Relaxed structures: Pnma Cr3C(010) on Pnma Ni2Si(101)

4 cells of Cr3C(010) on 3 of Ni2Si(101), with [001] along [1-1-1]; the film is strained by +4.4% and −2.1% in the plane and −1.3% along its normal. The learned potential PET-MAD placed the film on the substrate, for up to three pairs of terminations. DFT then relaxed up to 6 Å on each side of the interface, with the rest of the substrate held and the rest of the film rigid, and the same atoms of each slab alone.

The strained slab of Pnma Cr3C(010) alone (32 C and 96 Cr atoms), relaxed in r2SCAN+rVV10:
128
Lattice="3.698 8.5488 0 -11.094 0 0 0 0 25.6" pbc="T T F"
Cr -1.882 1.75 7.035
Cr -6.504 3.888 7.035
Cr -0.033 6.024 7.035
Cr -4.655 8.162 7.035
Cr -4.761 1.498 7.07
Cr -9.385 3.635 7.07
Cr -2.913 5.773 7.069
Cr -7.536 7.91 7.07
Cr -8.041 1.738 7.738
Cr 0.352 1.896 7.704
Cr -1.57 3.875 7.737
Cr -4.271 4.034 7.705
Cr -6.192 6.012 7.737
Cr 2.201 6.171 7.705
Cr 0.28 8.149 7.737
Cr -2.422 8.308 7.705
Cr -1.264 0.18 8.844
Cr -5.887 2.317 8.844
Cr 0.585 4.455 8.844
Cr -4.038 6.592 8.844
Cr -3.248 1.977 8.866
Cr -7.871 4.115 8.866
Cr -1.4 6.252 8.866
Cr -6.022 8.389 8.866
C -7.729 0.09 8.998
C -4.745 0.629 9.001
C -1.258 2.228 8.998
C -9.368 2.767 9.001
C -5.88 4.365 8.998
C -2.896 4.904 9.001
C 0.591 6.502 8.998
C -7.519 7.041 9.001
Cr -8.111 1.701 10.162
Cr 0.332 1.938 10.167
Cr -1.639 3.838 10.162
Cr -4.29 4.075 10.167
Cr -6.262 5.975 10.162
Cr 2.181 6.212 10.167
Cr 0.21 8.113 10.162
Cr -2.441 8.349 10.167
Cr -1.899 1.373 10.942
Cr -4.541 1.658 10.944
Cr -6.521 3.51 10.942
Cr -9.164 3.795 10.944
Cr -0.05 5.647 10.942
Cr -2.692 5.933 10.944
Cr -4.673 7.784 10.942
Cr -7.315 8.07 10.944
C -3.294 0.568 12.183
Cr -6.763 1.04 12.184
C -0.291 1.101 12.188
Cr -9.404 1.365 12.185
C -7.917 2.705 12.183
C -4.914 3.238 12.188
Cr -0.291 3.177 12.184
Cr -2.933 3.502 12.185
C -1.445 4.842 12.183
Cr -4.914 5.314 12.184
C 1.558 5.375 12.188
Cr -7.555 5.639 12.185
C -6.068 6.979 12.183
C -3.065 7.512 12.188
Cr 1.558 7.451 12.184
Cr -1.084 7.777 12.185
Cr -1.884 1.38 13.432
Cr -4.565 1.632 13.437
Cr -6.506 3.517 13.432
Cr -9.188 3.769 13.437
Cr -0.035 5.654 13.432
Cr -2.716 5.906 13.437
Cr -4.657 7.792 13.432
Cr -7.339 8.043 13.437
Cr -8.086 1.661 14.174
Cr 0.327 1.909 14.177
Cr -1.615 3.798 14.174
Cr -4.295 4.046 14.177
Cr -6.237 5.936 14.174
Cr 2.176 6.184 14.177
Cr 0.235 8.073 14.174
Cr -2.446 8.321 14.177
C -7.761 0.03 15.412
C -4.737 0.621 15.405
C -1.29 2.167 15.412
C -9.36 2.758 15.405
C -5.912 4.304 15.412
C -2.888 4.895 15.405
C 0.559 6.442 15.412
C -7.51 7.032 15.405
Cr -1.259 0.143 15.468
Cr -3.259 1.942 15.47
Cr -5.882 2.281 15.468
Cr -7.881 4.079 15.47
Cr 0.59 4.418 15.468
Cr -1.41 6.216 15.47
Cr -4.033 6.555 15.468
Cr -6.032 8.354 15.47
Cr -8.129 1.638 16.619
Cr 0.337 1.951 16.62
Cr -1.657 3.775 16.619
Cr -4.285 4.088 16.62
Cr -6.28 5.912 16.619
Cr 2.186 6.225 16.62
Cr 0.192 8.049 16.619
Cr -2.436 8.363 16.62
Cr -1.916 1.368 17.544
Cr -6.538 3.505 17.544
Cr -0.067 5.642 17.544
Cr -4.689 7.779 17.544
Cr -4.578 1.624 17.558
Cr -9.2 3.761 17.558
Cr -2.729 5.899 17.558
Cr -7.351 8.036 17.558
C -3.307 0.423 18.477
Cr -6.686 1.018 18.498
C -0.215 1.183 18.48
Cr -9.358 1.253 18.502
C -7.929 2.56 18.477
Cr -0.214 3.155 18.498
C -4.837 3.32 18.48
Cr -2.887 3.39 18.502
C -1.458 4.697 18.477
Cr -4.837 5.292 18.498
Cr -7.509 5.528 18.502
C 1.634 5.457 18.48
C -6.08 6.835 18.477
Cr 1.635 7.429 18.498
C -2.988 7.594 18.48
Cr -1.038 7.665 18.502

The interface (32 C, 96 Cr, 72 Ni and 36 Si atoms), relaxed in r2SCAN+rVV10:
236
Lattice="3.698 8.5488 0 -11.094 0 0 0 0 38.4" pbc="T T F"
Ni -10.168 1.71 7.397
Ni -6.47 1.71 7.397
Ni -2.772 1.71 7.397
Si -8.32 5.544 7.611
Si -4.622 5.544 7.611
Si -0.924 5.544 7.611
Ni -8.318 0.118 7.72
Ni -4.62 0.118 7.72
Ni -0.922 0.118 7.72
Ni -6.471 6.783 7.777
Ni -2.773 6.783 7.777
Ni 0.925 6.783 7.777
Ni -6.471 4.254 8.022
Ni -2.773 4.254 8.022
Ni 0.925 4.254 8.022
Si -8.318 2.715 8.109
Si -4.62 2.715 8.109
Si -0.922 2.715 8.109
Si -10.168 0.128 9.043
Si -6.47 0.128 9.043
Si -2.772 0.128 9.043
Ni -4.622 6.991 9.502
Ni -0.924 6.991 9.502
Ni 2.774 6.991 9.502
Ni -6.471 2.457 9.75
Ni -2.773 2.457 9.75
Ni 0.925 2.457 9.75
Ni -8.32 4.326 9.8
Ni -4.622 4.326 9.8
Ni -0.924 4.326 9.8
Si -6.47 5.678 9.947
Si -2.772 5.678 9.947
Si 0.926 5.678 9.947
Ni -8.32 0.793 10.291
Ni -4.622 0.793 10.291
Ni -0.924 0.793 10.291
Ni -6.472 7.662 11.152
Ni -2.774 7.662 11.152
Ni 0.924 7.662 11.152
Si -8.32 2.738 11.453
Si -4.622 2.738 11.453
Si -0.924 2.738 11.453
Ni -6.471 4.089 11.642
Ni -2.773 4.089 11.642
Ni 0.925 4.089 11.642
Ni -8.322 5.996 11.726
Ni -4.624 5.996 11.726
Ni -0.926 5.996 11.726
Ni -10.17 1.487 12.063
Ni -6.472 1.487 12.063
Ni -2.774 1.487 12.063
Si -4.622 8.341 12.329
Si -0.924 8.341 12.329
Si 2.774 8.341 12.329
Si -6.465 5.843 13.11
Si -2.775 5.828 13.128
Si 0.919 5.854 13.108
Ni -8.338 4.083 13.384
Ni -4.584 4.093 13.415
Ni -0.944 4.084 13.386
Ni -2.784 8.135 13.705
Ni -6.461 8.169 13.729
Ni -8.33 1.532 13.819
Ni -4.625 1.55 13.77
Ni -0.925 1.522 13.794
Ni 0.924 8.196 13.756
Si -6.475 2.87 14
Si 0.919 2.804 14.098
Si -2.755 2.771 14.219
Ni -4.635 6.492 14.319
Ni -0.923 6.512 14.293
Ni 2.775 6.477 14.265
Ni -6.523 4.804 15.175
Ni -2.762 4.832 15.185
Ni 0.967 4.817 15.159
Si -4.573 0.009 15.436
Si 2.786 8.481 15.385
Si -4.621 8.491 15.458
Ni -6.493 1.278 15.602
Ni -4.589 3.084 15.746
Ni -0.842 3.104 15.686
Ni -8.385 3.174 15.793
Ni -10.165 1.256 15.894
Ni -2.679 1.209 16.045
Ni 0.9 7.108 15.953
Ni -6.533 7.204 15.992
Ni -2.659 7.262 16.035
Si -4.67 5.341 16.318
Si -0.893 5.426 16.326
Si -8.306 5.551 16.443
Si -6.486 3.026 17.114
Si 0.877 3.255 17.326
Ni -4.9 1.256 17.482
Ni -4.662 7.34 17.504
Ni -8.136 1.308 17.571
Ni 2.692 7.722 17.583
Ni -6.409 5.512 17.777
Ni -3.069 5.566 17.78
Ni -1.427 3.848 17.87
Si 0.435 8.067 17.869
Ni -0.59 1.585 18.017
Ni 1.276 5.75 18.104
Si -2.92 2.127 18.208
Ni -4.701 3.771 18.245
Ni -8.205 3.879 18.248
Si -2.782 8.202 18.229
Si -6.357 8.463 18.189
Ni -1.035 6.432 18.314
Cr -6.526 2.099 19.482
Cr -9.57 2.14 19.551
Cr -0.064 4.381 19.632
Cr -4.708 6.111 19.614
Cr -7.751 6.428 19.585
Cr -4.696 0.057 19.699
Cr -2.051 0.228 19.734
Cr -2.866 4.267 19.72
Cr -8.212 0.153 20.076
Cr -6.34 4.441 20.178
Cr -10.898 0.38 20.334
Cr -4.309 2.429 20.296
Cr -1.573 2.361 20.343
Cr 0.293 6.594 20.344
Cr -2.468 6.769 20.288
Cr -8.992 4.669 20.377
Cr -7.931 2.525 21.416
Cr -6.077 6.842 21.435
Cr -5.964 0.744 21.549
C -9.408 1.158 21.485
C -5.939 2.815 21.486
Cr 0.56 2.905 21.545
C -4.06 7.157 21.461
Cr 2.402 7.208 21.545
Cr -3.315 0.452 21.649
C -2.936 3.321 21.608
Cr -1.452 4.732 21.579
C 0.534 4.958 21.623
Cr -4.081 5.054 21.59
C -7.556 5.493 21.553
C -1.083 7.594 21.572
C -1.319 0.711 21.663
Cr -8.168 0.142 22.7
Cr -6.312 4.401 22.709
Cr -10.778 0.415 22.794
Cr -1.664 2.307 22.806
Cr -4.357 2.55 22.767
Cr -8.937 4.679 22.806
Cr 0.17 6.567 22.8
Cr -2.491 6.827 22.764
Cr -6.575 1.994 23.531
Cr -9.176 2.252 23.547
Cr -4.729 6.274 23.536
Cr -7.334 6.522 23.548
Cr -4.614 0.108 23.574
Cr -0.077 4.109 23.562
Cr -2.744 4.386 23.568
Cr 1.773 8.373 23.582
C -7.952 1.169 24.793
Cr -0.326 1.64 24.794
C -4.949 1.701 24.797
Cr -2.968 1.966 24.795
C -1.48 3.306 24.793
Cr -4.949 3.777 24.794
C 1.522 3.838 24.797
Cr -7.591 4.103 24.795
C -6.103 5.443 24.793
Cr 1.522 5.915 24.794
C -3.1 5.976 24.797
Cr -1.119 6.24 24.795
C 0.369 7.58 24.793
Cr -3.1 8.052 24.794
C 3.371 8.113 24.797
Cr -5.742 8.377 24.795
Cr -4.6 0.095 26.047
Cr -6.542 1.98 26.042
Cr -9.223 2.232 26.047
Cr -0.07 4.118 26.042
Cr -2.751 4.37 26.047
Cr -4.693 6.255 26.042
Cr -7.374 6.507 26.047
Cr 1.779 8.392 26.042
Cr -8.121 0.125 26.783
Cr -10.802 0.373 26.787
Cr -1.65 2.262 26.783
Cr -4.33 2.51 26.787
Cr -6.272 4.399 26.783
Cr -8.953 4.647 26.787
Cr 0.199 6.536 26.783
Cr -2.482 6.784 26.787
C -1.325 0.631 28.021
C -9.395 1.222 28.015
C -5.947 2.768 28.021
C -2.923 3.359 28.015
C 0.524 4.905 28.021
C -7.546 5.496 28.015
C -4.098 7.042 28.021
C -1.074 7.633 28.015
Cr -3.294 0.406 28.08
Cr -5.917 0.744 28.077
Cr -7.916 2.543 28.08
Cr 0.554 2.881 28.077
Cr -1.445 4.68 28.08
Cr -4.068 5.019 28.077
Cr -6.067 6.817 28.08
Cr 2.404 7.156 28.077
Cr -8.164 0.101 29.228
Cr -10.792 0.414 29.229
Cr -1.692 2.239 29.228
Cr -4.321 2.552 29.229
Cr -6.315 4.376 29.228
Cr -8.943 4.689 29.229
Cr 0.157 6.513 29.228
Cr -2.472 6.826 29.229
Cr -4.613 0.088 30.167
Cr -6.574 1.969 30.153
Cr -9.236 2.225 30.167
Cr -0.102 4.106 30.153
Cr -2.764 4.362 30.167
Cr -4.725 6.243 30.153
Cr -7.387 6.499 30.167
Cr 1.747 8.38 30.153
C -7.965 1.024 31.087
Cr -0.25 1.618 31.108
C -4.872 1.784 31.09
Cr -2.922 1.854 31.111
C -1.493 3.161 31.087
Cr -4.872 3.756 31.108
C 1.599 3.921 31.09
Cr -7.544 3.991 31.111
C -6.116 5.298 31.087
Cr 1.599 5.893 31.108
C -3.023 6.058 31.09
Cr -1.073 6.128 31.111
C 0.356 7.435 31.087
Cr -3.023 8.03 31.108
C 3.448 8.195 31.09
Cr -5.695 8.266 31.111

The interface (32 C, 96 Cr, 72 Ni and 36 Si atoms), relaxed in r2SCAN+rVV10:
236
Lattice="3.698 8.5488 0 -11.094 0 0 0 0 38.4" pbc="T T F"
Ni -8.321 3.513 7.177
Ni -4.623 3.513 7.177
Ni -0.925 3.513 7.177
Ni -10.167 1.841 7.847
Ni -6.47 1.841 7.847
Ni -2.772 1.841 7.847
Si -8.32 5.562 8.137
Si -4.622 5.562 8.137
Si -0.924 5.562 8.137
Ni -8.319 0.141 8.246
Ni -4.621 0.141 8.246
Ni -0.923 0.141 8.246
Ni -6.471 6.814 8.35
Ni -2.773 6.814 8.35
Ni 0.925 6.814 8.35
Ni -6.471 4.253 8.612
Ni -2.773 4.253 8.612
Ni 0.925 4.253 8.612
Si -8.318 2.387 9.014
Si -4.62 2.387 9.014
Si -0.922 2.387 9.014
Si -10.168 0.18 9.568
Si -6.47 0.18 9.568
Si -2.772 0.18 9.568
Ni -4.623 6.994 10.043
Ni -0.925 6.994 10.043
Ni 2.773 6.994 10.043
Ni -6.471 2.462 10.389
Ni -2.773 2.462 10.389
Ni 0.925 2.462 10.389
Ni -8.32 4.328 10.367
Ni -4.622 4.328 10.367
Ni -0.924 4.328 10.367
Si -6.47 5.694 10.527
Si -2.772 5.694 10.527
Si 0.926 5.694 10.527
Ni -8.319 0.793 10.876
Ni -4.622 0.793 10.876
Ni -0.923 0.793 10.876
Ni -6.472 7.696 11.706
Ni -2.774 7.696 11.706
Ni 0.924 7.696 11.706
Si -8.32 2.76 12.065
Si -4.622 2.76 12.065
Si -0.924 2.76 12.065
Ni -6.471 4.123 12.229
Ni -2.773 4.123 12.229
Ni 0.925 4.123 12.229
Ni -8.322 6.021 12.306
Ni -4.624 6.021 12.306
Ni -0.926 6.021 12.306
Ni -10.169 1.52 12.654
Ni -6.471 1.52 12.654
Ni -2.773 1.52 12.654
Si -4.622 8.341 12.931
Si -0.924 8.341 12.931
Si 2.774 8.341 12.931
Si -6.484 5.845 13.738
Si -2.769 5.889 13.694
Si 0.927 5.921 13.651
Ni -8.302 4.139 13.99
Ni -4.634 4.144 14.014
Ni -0.95 4.158 13.962
Ni -6.486 8.157 14.268
Ni -2.761 8.197 14.282
Ni 0.925 8.171 14.323
Ni -8.32 1.597 14.405
Ni -4.63 1.569 14.412
Ni -0.929 1.587 14.382
Si -6.474 2.909 14.599
Si -2.776 2.881 14.592
Si 0.923 2.941 14.585
Ni -4.621 6.556 14.828
Ni -0.921 6.529 14.886
Ni 2.764 6.485 14.918
Ni 0.924 4.909 15.635
Ni -2.801 4.81 15.734
Ni -6.545 4.795 15.828
Si -4.613 8.531 16.036
Si 2.767 8.483 15.958
Si -0.892 8.487 16.056
Ni -10.176 1.327 16.162
Ni -6.441 1.323 16.222
Ni -2.831 1.332 16.224
Ni -0.842 3.248 16.341
Ni -4.61 3.224 16.472
Ni -8.467 3.281 16.519
Ni -6.469 7.171 16.527
Ni -2.77 7.17 16.513
Ni 1.029 7.148 16.695
Si -4.667 5.521 16.854
Si -1.027 5.427 16.953
Si -8.326 5.502 17.163
Ni -1.093 1.33 17.799
Si -6.421 2.966 17.905
Si -2.701 3.111 17.937
Si -10.094 0.268 18.095
Ni 0.765 4.829 18.077
Si -6.356 0.216 18.214
Ni -8.175 1.448 18.151
Ni -4.437 1.382 18.233
Si 0.894 2.687 18.216
Ni -0.961 7.308 18.181
Ni -4.564 7.377 18.175
Ni -6.334 5.374 18.407
Ni -2.991 5.366 18.352
Ni 3.057 7.363 18.483
Si 1.006 8.319 18.61
Cr -7.991 3.631 19.651
Cr -4.86 3.604 19.706
Cr -0.952 5.577 19.843
Cr 1.559 5.943 19.913
Cr -0.191 1.298 19.959
Cr -2.597 1.779 19.951
Cr -2.828 7.316 19.986
Cr -5.975 7.694 20.042
Cr -6.393 1.517 20.317
Cr -2.587 3.987 20.449
Cr -9.08 1.708 20.5
Cr 0.229 3.693 20.459
Cr -4.579 5.861 20.494
Cr -0.608 8.237 20.49
Cr -7.273 5.967 20.623
Cr 2.041 7.998 20.761
C -7.636 2.564 21.637
Cr -6.181 3.916 21.588
Cr -4.219 2.151 21.684
C -4.188 4.203 21.739
Cr -8.824 4.25 21.724
Cr -4.287 8.253 21.743
C -2.249 8.546 21.689
C -2.997 0.537 21.829
C 0.496 2.093 21.823
C -1.147 4.667 21.753
Cr -1.499 1.889 21.918
Cr 0.302 6.115 21.852
C 2.283 6.295 21.922
Cr -2.252 6.426 21.858
C -5.8 6.851 21.899
Cr -10.615 0.037 21.96
Cr -6.382 1.549 22.92
Cr -8.978 1.81 22.992
Cr 0.114 3.673 23.003
Cr -2.572 3.947 22.984
Cr -4.526 5.776 22.984
Cr -0.709 8.248 22.991
Cr -7.183 6.004 23.073
Cr 1.931 7.95 23.085
Cr -0.151 1.25 23.845
Cr -2.849 1.492 23.801
Cr -4.785 3.37 23.762
Cr -7.417 3.617 23.786
Cr 1.696 5.473 23.814
Cr -0.965 5.765 23.822
Cr -2.943 7.672 23.793
Cr -5.543 7.912 23.815
C -1.552 0.412 25.037
C -9.643 0.945 25.041
Cr -5.021 0.884 25.037
Cr -7.662 1.209 25.038
C -6.175 2.549 25.037
Cr -9.643 3.021 25.037
C -3.172 3.082 25.041
Cr -1.191 3.347 25.038
C 0.297 4.687 25.037
C -7.794 5.219 25.041
Cr -3.172 5.158 25.037
Cr -5.813 5.484 25.038
C -4.326 6.824 25.037
Cr -7.794 7.296 25.037
C -1.323 7.356 25.041
Cr 0.658 7.621 25.038
Cr -0.142 1.224 26.285
Cr -2.823 1.476 26.29
Cr -4.764 3.361 26.285
Cr -7.446 3.613 26.29
Cr 1.707 5.499 26.285
Cr -0.974 5.75 26.29
Cr -2.916 7.636 26.285
Cr -5.597 7.888 26.29
Cr -6.344 1.506 27.027
Cr -9.025 1.754 27.031
Cr 0.127 3.643 27.027
Cr -2.553 3.891 27.031
Cr -4.495 5.78 27.027
Cr -7.176 6.028 27.031
Cr 1.976 7.917 27.027
Cr -0.704 8.165 27.031
C -2.995 0.465 28.258
Cr -1.516 1.786 28.324
C 0.452 2.012 28.265
Cr -4.14 2.125 28.321
C -7.617 2.603 28.258
Cr -6.139 3.924 28.324
C -4.17 4.149 28.265
Cr -8.762 4.262 28.321
C -1.146 4.74 28.258
Cr 0.333 6.061 28.324
C 2.301 6.286 28.265
Cr -2.291 6.399 28.321
C -5.768 6.877 28.258
Cr -4.29 8.198 28.324
C -2.321 8.423 28.265
Cr -6.913 8.537 28.321
Cr -6.386 1.482 29.472
Cr -9.015 1.795 29.473
Cr 0.085 3.619 29.472
Cr -2.543 3.933 29.473
Cr -4.537 5.756 29.472
Cr -7.166 6.07 29.473
Cr 1.934 7.894 29.472
Cr -0.694 8.207 29.473
Cr -0.174 1.212 30.397
Cr -2.836 1.468 30.411
Cr -4.796 3.349 30.397
Cr -7.458 3.606 30.411
Cr 1.675 5.487 30.397
Cr -0.987 5.743 30.411
Cr -2.947 7.624 30.397
Cr -5.609 7.88 30.411
C -1.565 0.267 31.331
C -9.567 1.027 31.333
C -6.187 2.404 31.331
C -3.095 3.164 31.333
C 0.284 4.542 31.331
C -7.718 5.301 31.333
C -4.338 6.679 31.331
C -1.246 7.439 31.333
Cr -4.944 0.862 31.352
Cr -7.616 1.098 31.355
Cr -9.566 2.999 31.352
Cr -1.145 3.235 31.355
Cr -3.095 5.136 31.352
Cr -5.767 5.372 31.355
Cr -7.717 7.274 31.352
Cr 0.704 7.509 31.355
